Relaxed crystal structures

SrTiSi2O7 (Cmcm), relaxed in r2SCAN:
{"group": "Cmcm", "cell": {"a": 5.352, "b": 14.461, "c": 7.083}, "sites": [["Sr", "4c", 0, 0.3011, 0.25], ["Ti", "4c", 0, 0.6085, 0.25], ["Si", "8f", 0, 0.1092, 0.5251], ["O", "4a", 0, 0, 0], ["O", "4c", 0, 0.4934, 0.25], ["O", "4c", 0, 0.8606, 0.25], ["O", "16h", 0.25, 0.154, 0.0622]]}

Ca2TiSiO6 (Fm-3m), relaxed in r2SCAN:
{"group": "Fm-3m", "cell": {"a": 7.413}, "sites": [["Ca", "8c", 0.25, 0.25, 0.25], ["Ti", "4a", 0, 0, 0], ["Si", "4b", 0.5, 0.5, 0.5], ["O", "24e", 0.2605, 0, 0]]}

TiFe4Si3 (Im-3m), relaxed in r2SCAN:
{"group": "Im-3m", "cell": {"a": 5.551}, "sites": [["Fe", "8c", 0.25, 0.25, 0.25], ["Ti", "2a", 0, 0, 0], ["Si", "6b", 0, 0.5, 0.5]]}

TiCo4Be2Si (I4/mmm), relaxed in r2SCAN:
{"group": "I4/mmm", "cell": {"a": 5.427, "c": 5.456}, "sites": [["Co", "8f", 0.25, 0.25, 0.25], ["Ti", "2a", 0, 0, 0], ["Si", "2b", 0, 0, 0.5], ["Be", "4c", 0, 0.5, 0]]}

TiCrCo2Si2 (I-42d), relaxed in r2SCAN:
{"group": "I-42d", "cell": {"a": 5.406, "c": 10.826}, "sites": [["Ti", "4a", 0, 0, 0], ["Cr", "4b", 0, 0, 0.5], ["Co", "8d", 0.2686, 0.25, 0.125], ["Si", "8c", 0, 0, 0.2485]]}

TiFe5Si4 (C2/m), relaxed in r2SCAN:
{"group": "C2/m", "cell": {"a": 11.724, "b": 3.9, "c": 4.809, "beta": 105.78}, "sites": [["Ti", "2a", 0, 0, 0], ["Si", "4i", 0.1996, 0, 0.7996], ["Si", "4i", 0.4004, 0, 0.606], ["Fe", "2c", 0, 0, 0.5], ["Fe", "4i", 0.204, 0, 0.3057], ["Fe", "4i", 0.3959, 0, 0.1054]]}

TiFe2NiSi3 (C2/m), relaxed in r2SCAN:
{"group": "C2/m", "cell": {"a": 5.529, "b": 8.047, "c": 4.695, "beta": 123.6}, "sites": [["Ti", "2a", 0, 0, 0], ["Fe", "4e", 0.25, 0.25, 0], ["Ni", "2d", 0, 0.5, 0.5], ["Si", "2b", 0, 0.5, 0], ["Si", "4f", 0.25, 0.25, 0.5]]}

TiFe2NiSi3 (C2/m), no spin, relaxed in r2SCAN:
{"group": "C2/m", "cell": {"a": 5.497, "b": 7.952, "c": 4.695, "beta": 123.84}, "sites": [["Ti", "2a", 0, 0, 0], ["Fe", "4e", 0.25, 0.25, 0], ["Ni", "2d", 0, 0.5, 0.5], ["Si", "2b", 0, 0.5, 0], ["Si", "4f", 0.25, 0.25, 0.5]]}
